Relaxed point defects in K2HfCl6 (I4/m)

Each is one defect in a periodic cell, named by the atoms that it adds and removes. Nearby atoms may have rearranged, and its site needn't be the most stable one. Unless it was free, the lattice is the bulk crystal's, which may come from another functional.

S in place of one Cl atom (Cl35Hf6K12S, charge -1), loosely relaxed in r2SCAN+rVV10:
54
Lattice="3.4448 -10.3343 -5.1135 10.3344 -3.4448 5.1135 -3.4448 -10.3343 5.1135" pbc="T T T"
Hf 3.441 -10.335 -4.943
K 3.456 -13.608 -2.617
S 3.443 -10.332 -2.645
K 6.706 -10.322 -2.627
K 3.383 -7.064 -2.62
Cl 1.977 -19.208 -0.098
Cl 8.226 -8.923 -0.064
Cl 1.467 -1.976 -0.074
Cl 1.345 -15.812 0.028
Cl 8.24 -15.817 -0.014
Cl 4.852 -15.131 -0.019
Hf 6.885 -13.785 0.017
Cl 2.001 -12.433 0.036
Cl 8.903 -12.437 0.048
Cl 4.854 -8.228 0.038
Hf 0.018 -6.884 0.004
Hf 6.877 -6.893 0.003
Cl 2.046 -5.538 -0.043
Cl 5.534 -11.766 0.07
Cl 1.351 -8.911 0.082
Cl 6.878 -20.671 2.439
Cl 6.931 -6.943 2.448
Cl 0.01 -6.827 2.448
Cl -0.011 -13.788 2.456
Cl 6.882 -13.845 2.464
K 10.513 -13.822 2.529
K 3.407 -6.857 2.549
K 6.923 -17.248 2.565
K 3.411 -13.797 2.565
K -0.178 -10.381 2.583
K 6.938 -10.331 2.565
Cl 10.346 -17.267 2.672
Cl 3.386 -17.191 2.667
Cl 10.341 -10.364 2.667
Cl 3.454 -10.284 2.663
Cl 3.442 -3.412 2.681
Cl 8.866 -22.137 5.021
Cl 8.351 -4.91 5.042
Hf 10.325 -17.244 5.123
Cl 5.461 -15.876 5.081
Cl 8.963 -15.222 5.066
Cl 4.813 -12.338 5.075
Cl 1.439 -11.682 5.09
Cl 8.329 -11.695 5.114
Hf 3.447 -10.317 5.107
Cl 5.485 -8.979 5.142
Cl 2.09 -8.292 5.122
Cl 8.988 -8.317 5.09
Cl 8.289 -18.584 5.15
Cl 2.108 -15.183 5.195
K 6.882 -17.064 7.712
Cl 6.881 -13.788 7.749
K 3.61 -13.715 7.735
K 6.941 -10.492 7.724

S in place of one Cl atom (Cl35Hf6K12S, charge +1), relaxed in r2SCAN+rVV10:
54
Lattice="3.4448 -10.3343 -5.1135 10.3344 -3.4448 5.1135 -3.4448 -10.3343 5.1135" pbc="T T T"
S 2.502 -11.039 -3.058
K 3.536 -14.049 -2.479
K 3.435 -6.752 -2.444
Cl 5.441 -11.792 -0.218
Cl 1.342 -2.028 -0.155
Hf 6.899 -13.742 -0.07
Cl 8.874 -12.297 -0.056
Cl 1.435 -8.872 -0.06
Cl 1.433 -15.792 0.014
Cl 8.386 -15.668 0.045
Cl 4.996 -15.254 -0.002
Hf 0.019 -13.804 0.045
Hf 0.006 -6.891 0.03
Cl 1.998 -12.404 0.128
Cl 8.387 -8.785 0.146
Cl 4.982 -8.305 0.051
Cl 1.981 -5.493 0.178
Cl 2.071 -19.388 0.321
Cl 11.749 -15.145 0.415
Cl 7.027 -20.617 2.41
Cl 6.789 -13.636 2.379
K 6.936 -17.195 2.518
Cl -0.033 -13.856 2.492
K 3.497 -13.841 2.546
K 0.194 -10.419 2.509
K 6.832 -10.307 2.485
Cl -0.087 -7.047 2.477
Cl 6.962 -6.649 2.453
Cl 3.464 -10.331 2.62
K 3.55 -6.902 2.625
Cl 3.496 -3.487 2.607
K 3.83 -20.662 2.715
Cl 3.511 -17.303 2.667
Cl 10.348 -17.16 2.714
Cl 10.395 -10.266 2.694
K 9.88 -13.555 2.796
Cl 5.436 -15.728 4.989
Cl 2.004 -15.249 4.995
Cl 8.338 -11.732 5.05
Hf -3.323 -10.278 5.01
Cl 5.447 -8.837 5.004
Cl 9.087 -22.072 5.09
Cl 8.382 -18.667 5.064
Hf 3.489 -17.167 5.103
Cl 4.917 -12.268 5.059
Hf 3.503 -10.302 5.061
Cl 2.045 -8.359 5.094
Cl 8.901 -15.275 5.243
Cl 1.523 -11.738 5.152
Cl 8.945 -8.333 5.154
K 6.886 -17.287 7.513
K 3.303 -13.648 7.452
K 6.887 -10.165 7.576
Cl 6.646 -13.862 7.77

S in place of one Cl atom (Cl35Hf6K12S, charge +3), loosely relaxed in r2SCAN+rVV10:
54
Lattice="3.4448 -10.3343 -5.1135 10.3344 -3.4448 5.1135 -3.4448 -10.3343 5.1135" pbc="T T T"
K 3.367 -14.034 -2.677
S 3.742 -10.142 -0.526
Cl 5.514 -11.243 -0.42
Cl 4.562 -8.214 -0.396
Cl 2.168 -12.413 -0.195
Cl 8.568 -12.294 -0.18
Cl 1.466 -15.686 -0.126
Hf 6.932 -14.054 -0.08
Cl 1.317 -8.989 -0.144
Cl 1.925 -5.514 -0.086
Cl 8.366 -15.858 0.015
Cl 4.797 -15.096 -0.01
Cl 8.221 -8.934 -0.013
Cl 12.139 -11.991 0.189
Cl 1.473 -1.775 0.26
Cl 1.65 -19.13 0.469
K 3.79 -20.539 2.281
K -0.165 -16.916 2.26
Cl 6.723 -13.625 2.295
Cl 0.149 -13.656 2.395
Cl 0.045 -7 2.396
Cl 6.745 -7.01 2.357
Cl 7.004 -20.734 2.497
K 10.069 -13.672 2.47
K 3.339 -7.018 2.537
K 6.965 -17.427 2.564
Cl 10.239 -17.17 2.626
K 3.376 -13.748 2.625
Cl 10.243 -10.348 2.612
Cl 3.312 -3.597 2.634
Cl 3.654 -17.18 2.684
Cl 3.539 -10.388 2.703
K 0.171 -10.313 2.663
K 6.941 -10.303 2.704
K 10.61 -7.001 2.76
Hf 10.374 -17.153 5.047
Cl 1.968 -15.488 5.033
Hf 3.737 -17.125 5.097
Cl 9.039 -15.145 5.127
Cl 4.985 -12.349 5.147
Cl 1.625 -11.941 5.143
Cl 8.345 -11.821 5.116
Hf 10.266 -10.365 5.056
Cl 5.402 -8.874 5.145
Cl 1.965 -8.52 5.135
Cl 8.828 -8.43 5.075
Cl 8.414 -18.592 5.192
Hf 3.542 -10.412 5.154
Cl 5.614 -15.778 5.257
Cl 8.494 -4.948 5.436
K 3.242 -13.739 7.524
K 6.91 -10.222 7.617
Cl 6.912 -13.749 7.742
Hf 6.817 -13.764 10.049

S in place of one Cl atom (Cl35Hf6K12S, atomic moments summing to 0.6 μB), relaxed in r2SCAN+rVV10:
54
Lattice="3.4448 -10.3343 -5.1135 10.3344 -3.4448 5.1135 -3.4448 -10.3343 5.1135" pbc="T T T"
S 3.191 -10.464 -2.673
K 3.48 -13.749 -2.641
K 3.363 -6.951 -2.623
Cl 1.429 -1.984 -0.158
Cl 4.882 -15.151 -0.07
Cl 5.487 -11.752 -0.057
Cl 4.912 -8.253 -0.051
Cl 1.376 -15.858 -0.032
Cl 8.288 -15.737 0.01
Hf 0.018 -13.848 0.012
Hf 6.871 -13.758 -0.037
Cl 8.872 -12.35 -0.007
Hf -0.002 -6.92 0.014
Cl 2.012 -12.472 0.061
Cl 1.36 -8.93 0.074
Cl 8.309 -8.836 0.061
Cl 2.002 -5.544 0.067
Cl 2.022 -19.295 0.305
Cl 6.908 -20.613 2.412
Cl 6.831 -13.755 2.419
Cl 0 -13.904 2.46
K 6.875 -10.327 2.52
Cl -0.105 -6.946 2.46
Cl 6.903 -6.839 2.468
K 3.646 -20.711 2.649
K 6.915 -17.204 2.567
K 3.453 -13.814 2.582
K -0.06 -10.386 2.603
Cl 3.436 -10.321 2.628
K 3.48 -6.9 2.569
Cl 3.476 -3.415 2.634
Cl 3.506 -17.159 2.683
Cl 10.337 -17.232 2.674
K 10.169 -13.733 2.653
Cl 10.405 -10.367 2.67
Cl 8.999 -22.075 4.908
Cl 8.323 -11.745 5.028
Cl 5.43 -8.894 5.041
Cl 8.328 -18.649 5.092
Hf 3.46 -17.169 5.127
Cl 5.46 -15.785 5.123
Cl 4.846 -12.293 5.103
Cl 1.456 -11.71 5.098
Hf -3.396 -10.302 5.107
Hf 3.443 -10.306 5.069
Cl 8.951 -8.354 5.079
Cl 2.043 -8.313 5.088
Cl 8.953 -15.284 5.166
Cl 2.068 -15.185 5.161
Cl 8.363 -4.793 5.326
K 6.891 -10.27 7.545
K 6.912 -17.249 7.611
Cl 6.909 -13.78 7.74
K 3.545 -13.732 7.713

S in place of one Cl atom (Cl35Hf6K12S, charge +2, atomic moments summing to 0.7 μB), loosely relaxed in r2SCAN+rVV10:
54
Lattice="3.4448 -10.3343 -5.1135 10.3344 -3.4448 5.1135 -3.4448 -10.3343 5.1135" pbc="T T T"
S 2.188 -11.077 -3.228
K 3.526 -14.253 -2.394
Cl 5.364 -11.782 -0.377
Cl 1.475 -8.9 -0.271
Hf 6.825 -13.707 -0.061
Cl 1.994 -12.396 -0.071
Cl 8.804 -12.25 -0.084
Cl 1.491 -15.809 -0.032
Hf 0.034 -13.856 -0.025
Hf 0.04 -6.923 -0.036
Cl 4.979 -15.276 0.091
Cl 1.324 -2.101 0.095
Cl 2.141 -19.381 0.163
Cl 8.353 -15.591 0.206
Cl 8.441 -8.7 0.19
Cl 5.032 -8.28 0.237
Cl 1.989 -5.505 0.168
Cl 12.479 -12.038 0.503
K 0.294 -10.432 2.32
Cl 7.083 -20.619 2.431
Cl 0.044 -13.779 2.431
Cl 6.632 -13.453 2.368
K 6.778 -10.241 2.44
Cl 0.006 -7.154 2.416
Cl 7.034 -6.513 2.518
K 6.889 -17.212 2.572
Cl 10.338 -17.204 2.648
K 3.442 -13.772 2.554
Cl 3.435 -10.383 2.63
Cl 10.358 -10.234 2.65
Cl 3.465 -3.602 2.632
Cl 3.451 -17.333 2.731
K 3.562 -6.886 2.742
K 3.905 -20.597 2.761
K 0.136 -16.976 2.815
K 9.635 -13.538 2.79
Cl 5.409 -8.797 4.937
Cl 5.424 -15.652 4.987
Cl 1.982 -15.228 4.999
Cl 8.356 -11.754 5.042
Hf -3.175 -10.349 4.965
Cl 8.479 -18.815 5.053
Cl 4.919 -12.248 5.112
Hf 3.49 -10.3 5.075
Hf 3.504 -17.11 5.167
Cl 8.839 -15.384 5.179
Cl 1.496 -11.717 5.181
Cl 2.036 -8.361 5.165
Cl 8.958 -8.373 5.172
Cl 8.293 -5.005 5.333
K 6.924 -17.348 7.429
K 3.194 -13.597 7.417
K 6.932 -10.108 7.425
Cl 6.751 -13.744 7.791
